Relaxed surfaces of TiRh3Ir8 (P-3m1)

Miller indices refer to the conventional cell with roughly a = 5.4 Å, c = 6.6 Å. A slab's termination, or an adsorbate's site, needn't be the most stable one. Unless it was free, the lattice is the bulk crystal's, which may come from another functional.

A (0001) slab (16 Ir, 6 Rh and 2 Ti atoms), relaxed in RPBE:
24
Lattice="5.4821 0 0 -2.741 4.7476 0 0 0 25.9283" pbc="T T F"
Ir 0 1.558 7.433
Ir 2.741 1.583 7.421
Ir -1.392 3.969 7.433
Ir 1.392 3.969 7.433
Ti 0 0 9.529
Rh 2.741 0.001 9.607
Rh 1.372 2.373 9.607
Rh 4.11 2.373 9.607
Ir 1.371 0.792 11.839
Ir 4.111 0.792 11.839
Ir 0 3.165 11.803
Ir 2.741 3.165 11.839
Ir 0 1.583 14.09
Ir 2.741 1.583 14.125
Ir -1.37 3.956 14.09
Ir 1.37 3.956 14.09
Rh -1.369 2.374 16.321
Rh 1.369 2.374 16.321
Rh 0 4.746 16.321
Ti 0 0 16.399
Ir 1.349 0.779 18.495
Ir 4.133 0.779 18.495
Ir 0 3.165 18.507
Ir 2.741 3.189 18.495

A (0001) slab with N added as an adsorbate (16 Ir, 1 N, 6 Rh and 2 Ti atoms), relaxed in RPBE with the first 16 atoms held:
25
Lattice="5.4821 0 0 -2.741 4.7476 0 0 0 25.9283" pbc="T T F"
Ir 0 1.558 6.183
Ir 2.741 1.583 6.171
Ir -1.392 3.969 6.183
Ir 1.392 3.969 6.183
Ti 0 0 8.279
Rh 2.741 0.001 8.357
Rh 1.372 2.373 8.357
Rh 4.11 2.373 8.357
Ir 1.371 0.792 10.589
Ir 4.111 0.792 10.589
Ir 0 3.165 10.553
Ir 2.741 3.165 10.589
Ir 0 1.583 12.84
Ir -1.37 3.956 12.84
Ir 1.37 3.956 12.84
Ir 2.741 1.583 12.875
Ti 0 0 15.114
Rh -1.365 2.377 15.062
Rh 1.365 2.377 15.062
Rh 0 4.741 15.062
Ir 0 3.165 17.219
Ir 1.395 0.806 17.314
Ir 4.087 0.805 17.314
Ir 2.741 3.137 17.314
N 0 0 18.448

A (0001) slab with N added as an adsorbate (16 Ir, 1 N, 6 Rh and 2 Ti atoms), relaxed in RPBE with the first 16 atoms held:
25
Lattice="5.4821 0 0 -2.741 4.7476 0 0 0 25.9283" pbc="T T F"
Ir 0 1.558 6.183
Ir 2.741 1.583 6.171
Ir -1.392 3.969 6.183
Ir 1.392 3.969 6.183
Ti 0 0 8.279
Rh 2.741 0.001 8.357
Rh 1.372 2.373 8.357
Rh 4.11 2.373 8.357
Ir 1.371 0.792 10.589
Ir 4.111 0.792 10.589
Ir 0 3.165 10.553
Ir 2.741 3.165 10.589
Ir 0 1.583 12.84
Ir -1.37 3.956 12.84
Ir 1.37 3.956 12.84
Ir 2.741 1.583 12.875
Rh 4.108 2.371 15.034
Rh 2.75 0.008 15.074
Rh 1.382 2.378 15.074
Ti 0.015 0.009 15.154
Ir 1.313 0.758 17.22
Ir 4.051 0.694 17.339
Ir 0.009 3.17 17.319
Ir 2.627 3.162 17.339
N 4.097 2.366 18.409

A (0001) slab with O added as an adsorbate (16 Ir, 1 O, 6 Rh and 2 Ti atoms), relaxed in RPBE with the first 16 atoms held:
25
Lattice="5.4821 0 0 -2.741 4.7476 0 0 0 25.9283" pbc="T T F"
Ir 0 1.558 6.183
Ir 2.741 1.583 6.171
Ir -1.392 3.969 6.183
Ir 1.392 3.969 6.183
Ti 0 0 8.279
Rh 2.741 0.001 8.357
Rh 1.372 2.373 8.357
Rh 4.11 2.373 8.357
Ir 1.371 0.792 10.589
Ir 4.111 0.792 10.589
Ir 0 3.165 10.553
Ir 2.741 3.165 10.589
Ir 0 1.583 12.84
Ir -1.37 3.956 12.84
Ir 1.37 3.956 12.84
Ir 2.741 1.583 12.875
Rh 2.754 0.001 15.059
Ti 5.479 0.002 15.145
Rh 1.377 2.37 15.071
Rh 4.118 2.362 15.059
Ir 4.155 0.766 17.223
Ir 1.381 0.83 17.306
Ir 0.082 3.117 17.335
Ir 2.712 3.137 17.306
O -1.344 3.941 18.562

A (0001) slab with O added as an adsorbate (16 Ir, 1 O, 6 Rh and 2 Ti atoms), relaxed in RPBE with the first 16 atoms held:
25
Lattice="5.4821 0 0 -2.741 4.7476 0 0 0 25.9283" pbc="T T F"
Ir 0 1.558 6.183
Ir 2.741 1.583 6.171
Ir -1.392 3.969 6.183
Ir 1.392 3.969 6.183
Ti 0 0 8.279
Rh 2.741 0.001 8.357
Rh 1.372 2.373 8.357
Rh 4.11 2.373 8.357
Ir 1.371 0.792 10.589
Ir 4.111 0.792 10.589
Ir 0 3.165 10.553
Ir 2.741 3.165 10.589
Ir 0 1.583 12.84
Ir -1.37 3.956 12.84
Ir 1.37 3.956 12.84
Ir 2.741 1.583 12.875
Ti 0 0 15.117
Rh -1.368 2.375 15.062
Rh 1.368 2.375 15.062
Rh 0 4.744 15.062
Ir 0 3.165 17.218
Ir 1.402 0.809 17.301
Ir 4.08 0.809 17.301
Ir 2.741 3.129 17.301
O 0 0 18.555

A (0001) slab with O added as an adsorbate (16 Ir, 1 O, 6 Rh and 2 Ti atoms), relaxed in RPBE with the first 16 atoms held:
25
Lattice="5.4821 0 0 -2.741 4.7476 0 0 0 25.9283" pbc="T T F"
Ir 0 1.558 6.183
Ir 2.741 1.583 6.171
Ir -1.392 3.969 6.183
Ir 1.392 3.969 6.183
Ti 0 0 8.279
Rh 2.741 0.001 8.357
Rh 1.372 2.373 8.357
Rh 4.11 2.373 8.357
Ir 1.371 0.792 10.589
Ir 4.111 0.792 10.589
Ir 0 3.165 10.553
Ir 2.741 3.165 10.589
Ir 0 1.583 12.84
Ir -1.37 3.956 12.84
Ir 1.37 3.956 12.84
Ir 2.741 1.583 12.875
Rh 2.741 0.005 15.049
Rh 1.366 2.365 15.059
Rh 4.116 2.365 15.059
Ti 2.741 4.726 15.135
Ir 2.741 3.225 17.21
Ir 1.286 0.893 17.325
Ir 4.197 0.893 17.325
Ir 0 3.121 17.32
O 2.741 0.031 18.475
